Relaxed surfaces of LaAs3Li6 (R-3m)

Miller indices refer to the conventional cell with roughly a = 4.3 Å, c = 63.6 Å. A slab's termination, or an adsorbate's site, needn't be the most stable one. Unless it was free, the lattice is the bulk crystal's, which may come from another functional.

A (0001) slab (12 As, 4 La and 24 Li atoms), relaxed in r2SCAN:
40
Lattice="4.3375 0 0 0 7.5128 0 0 0 36.8478" pbc="T T F"
Li 0 0.029 8.248
Li 0 4.85 8.683
Li 2.169 1.485 8.828
As 2.169 6.388 9.361
As 0 2.465 9.67
Li 2.169 3.856 10.137
Li 0 7.501 10.571
Li 2.169 1.445 11.359
Li 0 4.828 11.454
Li 2.169 6.303 12.216
Li 0 2.456 12.344
As 2.169 3.774 13.003
As 0 7.497 13.086
La 2.169 1.252 14.892
La 0 5.007 14.888
As 0 2.504 16.733
As 2.169 6.261 16.737
Li 2.169 3.758 17.445
Li 0 7.512 17.443
Li 2.169 1.252 18.424
Li 0 5.009 18.424
Li 0 2.505 19.404
Li 2.169 6.259 19.403
As 0 0 20.115
As 2.169 3.756 20.111
La 2.169 1.252 21.956
La 0 5.01 21.96
As 0 2.521 23.762
As 2.169 6.243 23.845
Li 0 0.048 24.504
Li 2.169 3.714 24.632
Li 0 5.189 25.394
Li 2.169 1.059 25.488
Li 0 2.516 26.277
Li 2.169 6.162 26.711
As 0 0.039 27.177
As 2.169 3.629 27.487
Li 2.169 1.019 28.02
Li 0 5.167 28.164
Li 0 2.475 28.6

A (0001) slab (6 As, 2 La and 12 Li atoms), relaxed in r2SCAN with the first 11 atoms held:
20
Lattice="4.3375 0 0 -2.1688 3.7564 0 0 0 35.8749" pbc="T T F"
As 0 2.504 12.192
Li 0 0 13.033
Li 2.169 1.252 14.006
Li 0 2.504 14.888
As 0 0 15.652
La 2.169 1.252 17.496
As 0 2.504 19.341
Li 0 0 20.051
Li 2.169 1.252 21.03
Li 0 2.504 22.009
As 0 0 22.719
Li 0 0 7.658
As 2.169 1.252 8.705
Li 0 2.504 9.311
Li 0 0 10.287
Li 2.169 1.252 11.296
La 2.169 1.252 24.501
As 0 2.504 26.654
Li 0 0 26.798
Li 2.169 1.252 27.772

A (01-18) slab (36 As, 12 La and 72 Li atoms), relaxed in r2SCAN:
120
Lattice="8.6751 0 0 0 23.4545 0 0 0 25.8298" pbc="T T F"
Li 0.224 0.234 8.05
Li 4.18 0.211 8.11
Li 0.073 5.24 8.376
Li 0.002 17.042 8.37
Li 6.531 1.485 8.539
Li 2.406 3.833 8.487
Li 6.258 4.163 8.62
Li 2.177 8.963 8.609
Li 6.514 8.979 8.624
Li 2.337 15.66 8.591
Li 6.335 15.655 8.563
As 2.193 22.276 8.793
As 6.521 22.41 8.887
Li 4.334 7.374 9.052
As 0 2.74 9.218
As 8.666 14.501 9.287
La 4.354 20.317 9.337
As 4.387 2.582 9.369
Li 0.023 7.645 9.401
La 0.015 20.361 9.406
As 4.344 14.377 9.453
As 2.117 6.356 9.674
As 6.576 6.467 9.684
As 2.097 18.057 9.665
As 6.59 18.058 9.676
La 2.167 12.339 9.772
La 6.506 12.337 9.815
Li 2.195 1.241 9.883
As 4.331 10.007 9.867
As 0.003 10.093 9.91
Li 4.336 16.925 10.245
Li 4.41 4.962 10.417
Li 4.904 0.333 10.625
Li 8.179 0.361 10.588
Li 8.525 4.94 10.704
Li 0.012 16.873 10.691
Li 6.52 2.783 10.828
Li 2.185 3.613 11.046
Li 2.151 8.789 10.972
Li 6.503 8.804 10.989
Li 6.418 15.517 11.144
Li 2.263 15.491 11.195
Li 2.2 22.231 11.347
Li 6.531 22.018 11.526
Li 4.32 7.324 11.724
Li 8.666 14.077 11.913
Li 8.632 7.321 11.977
Li 4.345 14.005 11.983
Li 0.061 2.412 12.069
Li 4.3 2.403 12.122
As 4.343 20.827 12.332
Li 6.486 5.877 12.385
Li 2.133 5.981 12.431
As 0.025 20.821 12.37
As 2.154 1.053 12.622
As 6.56 0.989 12.714
As 2.152 12.825 12.68
La 2.186 18.648 12.682
La 6.507 18.655 12.702
As 6.511 12.815 12.773
As 4.284 4.818 13.116
La 4.337 10.606 13.128
La 8.658 10.613 13.148
As 0.017 16.437 13.15
As 4.333 16.447 13.057
As 0.015 4.754 13.208
Li 0.036 23.28 13.399
Li 4.357 23.384 13.444
As 2.144 8.441 13.459
As 6.5 8.435 13.498
Li 6.544 3.405 13.708
Li 2.108 3.395 13.761
Li 6.499 15.257 13.847
Li 2.178 15.184 13.917
Li 2.212 21.941 13.853
Li 6.524 21.938 14.106
Li 4.313 7.243 14.303
Li 8.644 7.03 14.483
Li 8.581 13.77 14.635
Li 4.426 13.744 14.686
Li 8.659 2.194 14.784
Li 4.341 20.458 14.841
Li 0.017 20.473 14.857
Li 4.324 3.025 15.002
Li 2.319 0.867 15.125
Li 2.157 12.388 15.138
Li 2.665 5.446 15.241
Li 5.94 5.474 15.205
Li 6.434 0.845 15.413
Li 6.508 12.337 15.585
Li 8.649 4.566 15.946
As 2.166 19.168 15.92
La 4.338 16.924 16.015
As 6.513 19.254 15.963
La 0.002 16.923 16.058
As 4.268 22.795 16.145
As 0.072 11.205 16.165
As 4.254 11.204 16.153
As 0.052 22.906 16.156
La 2.154 8.901 16.424
As 6.5 14.885 16.377
Li 2.146 21.617 16.429
As 6.457 3.225 16.461
La 6.489 8.945 16.493
As 2.178 14.761 16.542
As 2.169 3.067 16.612
Li 6.51 21.888 16.778
As 4.323 6.852 16.943
As 8.651 6.986 17.037
Li 4.586 1.644 17.21
Li 8.506 13.602 17.239
Li 4.33 20.283 17.205
Li 8.667 20.299 17.221
Li 8.438 1.974 17.343
Li 4.313 4.322 17.29
Li 4.509 13.606 17.267
Li 2.096 0.567 17.454
Li 2.167 12.22 17.46
Li 6.663 5.596 17.72
Li 1.944 5.573 17.779

A (0 1 -1 20) slab (30 As, 10 La and 60 Li atoms), relaxed in r2SCAN:
100
Lattice="4.3375 0 0 0 32.8163 0 0 0 27.0856" pbc="T T F"
As 0 23.936 7.991
Li 2.169 19.101 8.128
Li 2.169 22.706 8.109
As 0 1.547 8.46
Li 2.169 16.546 8.54
Li 0 20.909 8.526
La 2.169 26 8.455
Li 2.169 0.312 8.554
As 0 17.874 8.572
Li 2.169 13.08 8.735
Li 2.169 10.475 8.848
Li 2.169 29.447 8.764
Li 0 31.341 8.937
La 2.169 3.6 8.964
Li 0 14.847 9.026
As 0 28.179 8.959
As 0 11.758 9.064
Li 2.169 7.049 9.43
As 0 5.76 9.491
Li 0 8.898 9.574
As 2.169 21 10.199
Li 2.169 18.166 10.54
Li 0 19.558 10.61
As 2.169 31.366 10.596
As 2.169 14.963 10.732
Li 0 16.564 10.789
La 0 23.207 10.88
Li 2.169 11.886 10.969
Li 0 29.874 10.986
Li 0 13.424 11.076
Li 0 26.753 11.145
Li 2.169 28.275 11.083
La 0 0.743 11.33
As 2.169 8.946 11.308
Li 0 10.544 11.361
Li 0 7.341 11.537
As 2.169 25.366 11.462
Li 0 4.318 11.66
Li 2.169 5.728 11.668
As 2.169 2.901 11.989
As 0 18.198 12.78
Li 2.169 16.75 12.895
Li 2.169 13.612 13.044
Li 0 15.19 13.194
As 0 28.526 13.18
As 0 12.154 13.349
La 2.169 20.341 13.341
Li 2.169 10.664 13.428
Li 0 9.092 13.543
Li 0 25.5 13.543
Li 2.169 27.094 13.47
Li 2.169 23.907 13.616
As 0 6.03 13.737
Li 2.169 7.52 13.658
La 2.169 30.659 13.744
Li 0 2.995 13.892
As 0 22.475 13.906
Li 2.169 4.573 14.042
Li 2.169 1.434 14.191
As 0 32.803 14.306
As 2.169 15.284 15.096
Li 2.169 12.457 15.418
Li 0 13.867 15.426
Li 0 10.844 15.548
As 2.169 25.635 15.623
Li 0 7.64 15.724
As 2.169 9.238 15.778
La 0 17.441 15.756
Li 0 24.248 15.941
Li 0 4.76 16.01
Li 2.169 22.726 16.003
Li 2.169 6.298 16.116
Li 0 21.127 16.099
La 0 27.794 16.206
Li 0 1.62 16.296
As 2.169 3.222 16.354
Li 2.169 0.018 16.546
As 2.169 19.635 16.489
Li 0 31.442 16.476
As 2.169 30.001 16.887
Li 0 9.286 17.511
As 0 12.425 17.595
Li 2.169 11.135 17.656
As 0 6.426 18.022
Li 0 3.338 18.06
La 2.169 14.585 18.122
Li 0 19.66 18.149
As 0 22.822 18.127
Li 2.169 7.709 18.238
Li 2.169 21.554 18.322
Li 2.169 5.104 18.351
As 0 0.31 18.513
Li 2.169 1.639 18.546
Li 2.169 17.873 18.531
As 0 16.638 18.626
La 2.169 25.001 18.63
Li 0 30.092 18.559
Li 2.169 28.295 18.977
Li 2.169 31.9 18.958
As 0 27.064 19.095

A (01-15) slab (18 As, 6 La and 36 Li atoms), relaxed in r2SCAN with the first 25 atoms held:
60
Lattice="4.3375 0 0 2.1688 22.1126 0 0 0 27.7736" pbc="T T F"
As 2.169 11.282 11.764
As 4.338 7.609 11.985
Li 4.338 16.795 12.085
As 2.169 3.868 12.186
As 4.338 0.195 12.407
Li 4.338 10.195 12.748
Li 2.169 6.418 12.939
Li 2.169 15.501 13.009
Li 4.338 2.707 13.149
La 4.338 20.185 13.086
Li 2.169 8.994 13.699
As 2.169 18.06 13.765
Li 4.338 5.207 13.887
As 4.338 14.466 14.009
Li 2.169 1.419 14.074
Li 4.338 7.707 14.625
La 2.169 12.341 14.687
Li 2.169 3.995 14.835
Li 4.338 17.025 14.764
Li 4.338 0.219 15.025
As 4.338 10.218 15.366
As 2.169 6.546 15.588
Li 2.169 15.731 15.688
As 4.338 2.804 15.789
As 4.338 21.244 16.01
Li 2.169 5.281 7.388
Li 4.338 2.392 7.772
As 4.338 4.817 8.466
As 2.169 1.192 8.859
Li 2.169 17.94 8.919
Li 2.169 3.922 9.536
Li 4.338 6.946 9.528
Li 4.338 16.464 9.544
La 2.169 21.415 9.556
As 4.338 19.043 10.022
Li 4.338 2.58 10.354
As 2.169 15.509 10.378
Li 4.338 10.121 10.47
Li 4.338 5.056 11.192
Li 2.169 8.592 11.217
La 4.338 13.503 11.231
Li 2.169 18.098 11.256
Li 2.169 1.352 11.431
Li 2.169 9.112 16.34
Li 2.169 1.829 16.555
Li 4.338 5.436 16.603
La 2.169 18.959 16.625
Li 4.338 14.443 16.794
Li 4.338 0.301 17.289
As 4.338 17.057 17.313
Li 4.338 7.993 17.459
As 2.169 13.353 17.48
Li 4.338 3.515 18.243
La 4.338 11.256 18.229
Li 2.169 6.591 18.261
Li 2.169 15.783 18.342
As 2.169 9.271 18.898
As 4.338 5.638 19.305
Li 4.338 8.092 20.009
Li 2.169 5.176 20.378
